Relaxed point defects in Cs2KRhF6 (Fm-3m)

Each is one defect in a periodic cell, named by the atoms that it adds and removes. Nearby atoms may have rearranged, and its site needn't be the most stable one. Unless it was free, the lattice is the bulk crystal's, which may come from another functional.

One interstitial H atom (Cs12F36HK6Rh6, charge +1), relaxed in r2SCAN+rVV10:
61
Lattice="8.985 -4.4925 4.4925 8.985 4.4925 -4.4925 4.4925 8.985 4.4925" pbc="T T T"
F 9.015 4.639 -2.517
Cs 11.297 2.214 -2.174
Cs 11.13 6.796 -1.854
F 7.06 0.012 -0.006
K 13.594 0.013 0.009
F 2.146 0.664 0.043
H 2.818 1.588 0.018
F 9.05 1.959 -0.029
F 3.729 2.319 0
F 13.478 2.521 -0.021
F 6.288 3.951 0.043
K 8.838 4.457 -0.003
F 11.435 4.483 0.039
Rh 13.432 4.505 0.016
F 15.413 4.498 0.008
Rh 8.956 8.993 0.037
K 13.487 9.084 -0.023
F 13.917 11.638 0.037
F 13.429 6.499 0.067
F 8.916 7.002 0.11
F 10.946 9.014 0.116
F 9.021 -0.023 1.946
F 4.302 4.347 1.977
F 13.453 4.454 1.997
F 17.996 8.965 1.989
F 8.892 9.056 2.022
Cs 11.195 2.253 2.19
Cs 15.705 2.281 2.228
Cs 6.799 6.687 2.245
Cs 15.712 6.736 2.204
Cs 11.295 11.168 2.205
Cs 11.25 6.686 2.276
Cs 6.755 2.175 2.358
F 13.397 -0.14 2.516
F 4.432 0.063 2.519
F 8.968 4.447 2.51
F 17.99 4.453 2.543
F 13.497 8.981 2.472
F 8.727 -2.45 4.448
F 11.408 0.267 4.446
F 15.963 4.477 4.442
F 17.979 6.48 4.45
F 13.455 6.965 4.42
F 20.66 8.722 4.446
Rh 13.523 8.965 4.45
F 15.517 8.976 4.4
Rh 9.088 -4.375 4.492
Rh 13.324 -0.145 4.493
K 8.943 0.001 4.49
F 13.764 1.752 4.513
F 8.981 2.481 4.509
F 10.969 4.445 4.502
K 13.46 4.356 4.503
F 7.003 4.469 4.49
Rh 8.984 4.456 4.496
F 8.98 6.435 4.486
K 9.127 8.868 4.515
Cs 15.648 6.806 6.377
Cs 11.187 2.218 6.721
Cs 11.238 6.728 6.693
F 13.643 4.558 7.009

One interstitial H atom (Cs12F36HK6Rh6, charge -1), loosely relaxed in r2SCAN+rVV10:
61
Lattice="8.985 -4.4925 4.4925 8.985 4.4925 -4.4925 4.4925 8.985 4.4925" pbc="T T T"
F 9.027 4.583 -2.496
Cs 11.252 2.392 -2.35
Cs 11.247 6.748 -2.315
Cs 6.761 2.19 -2.095
F 10.965 0.205 -0.14
Rh 9.021 0.025 0.011
K 4.645 0.051 -0.03
F 2.249 0.162 0.046
F 4.583 2.563 0.034
F 13.591 2.558 0.002
K 9.009 4.509 -0.018
F 11.53 4.473 -0.018
Rh 13.513 4.542 -0.021
F 6.503 4.603 0.016
F 15.493 4.602 -0.015
F 13.444 6.533 -0.036
F 9.228 6.995 -0.029
F 10.899 9.135 -0.007
K 13.412 9.098 -0.001
F 13.705 11.581 -0.037
F 8.917 2.006 0.073
F 7.065 -0.147 0.162
F 17.986 9.067 1.947
F 9.13 0.023 1.987
F 4.529 4.531 1.979
F 13.483 4.558 1.961
F 8.942 8.948 1.956
Cs 15.783 2.192 2.185
Cs 11.269 2.287 2.212
Cs 11.242 6.774 2.214
Cs 15.699 6.807 2.189
Cs 6.807 -2.283 2.284
Cs 11.253 -2.267 2.331
Cs 6.739 2.316 2.26
Cs 6.736 6.834 2.298
F 4.567 0.028 2.493
F 13.493 0.062 2.506
F 8.98 4.535 2.479
F 17.905 4.471 2.478
F 13.402 9 2.518
F 13.447 2.03 4.439
F 15.944 4.193 4.429
F 10.966 4.563 4.429
H 21.004 9.002 4.437
Rh 9.022 -4.378 4.47
F 8.95 -2.361 4.485
F 11.524 -0.018 4.454
K 9.016 0.097 4.482
Rh 13.507 0.051 4.485
F 8.976 2.578 4.45
F 6.991 4.537 4.483
K 13.482 4.532 4.464
Rh 17.906 4.469 4.462
Rh 8.983 4.558 4.462
F 17.464 6.397 4.455
F 9.003 6.535 4.459
F 13.625 7.031 4.465
F 19.844 7.703 4.52
K 17.871 9.001 4.475
Cs 11.252 2.213 6.613
F 13.567 4.621 6.941

One interstitial H atom (Cs12F36HK6Rh6, atomic moments summing to 0.9 μB), loosely relaxed in r2SCAN+rVV10:
61
Lattice="8.985 -4.4925 4.4925 8.985 4.4925 -4.4925 4.4925 8.985 4.4925" pbc="T T T"
F 8.968 4.62 -2.524
Cs 11.251 2.328 -2.28
Cs 11.243 6.778 -2.265
Cs 6.738 2.145 -2.019
K 4.592 0.023 -0.016
Rh 9.01 0.021 0.008
F 10.97 0.08 -0.046
K 13.384 0.091 -0.025
F 8.979 2.009 0.045
F 4.535 2.537 0.027
F 13.573 2.582 -0.009
K 9.008 4.533 -0.024
F 11.52 4.513 -0.015
F 6.493 4.559 0.027
Rh 13.505 4.568 -0.013
F 15.484 4.603 -0.004
F 13.446 6.555 -0.019
F 9.111 7.053 -0.018
K 13.466 9.097 -0.009
F 10.957 9.155 -0.029
F 13.726 11.606 -0.043
F 7.043 -0.045 0.078
F 2.184 0.066 0.1
F 9.055 0.013 1.984
F 4.476 4.54 1.96
F 13.483 4.563 1.968
F 8.987 9.035 1.959
F 18.011 9.017 1.955
Cs 11.25 2.292 2.208
Cs 6.767 6.815 2.248
Cs 11.246 6.78 2.215
Cs 15.718 6.797 2.221
Cs 11.259 -2.242 2.251
Cs 6.739 2.31 2.261
Cs 15.726 2.301 2.271
F 13.546 -0.001 2.487
F 4.544 0.067 2.499
F 8.972 4.538 2.482
F 17.947 4.528 2.481
F 13.459 9.018 2.515
F 11.515 -0.029 4.408
F 13.465 2.007 4.423
F 8.974 2.551 4.436
F 10.971 4.517 4.431
Rh 9.068 -4.349 4.456
F 8.757 -2.4 4.456
Rh 13.499 0.024 4.469
K 9.001 0.063 4.471
F 15.977 4.424 4.468
F 7.005 4.538 4.487
Rh 8.989 4.531 4.461
K 13.477 4.523 4.467
Rh 17.958 4.547 4.467
F 9.014 6.508 4.475
F 17.769 6.521 4.462
F 13.539 7.028 4.475
F 20.039 7.955 4.495
H 21.013 8.278 4.538
Cs 11.21 2.156 6.499
Cs 11.23 6.782 6.685
F 13.503 4.623 6.95
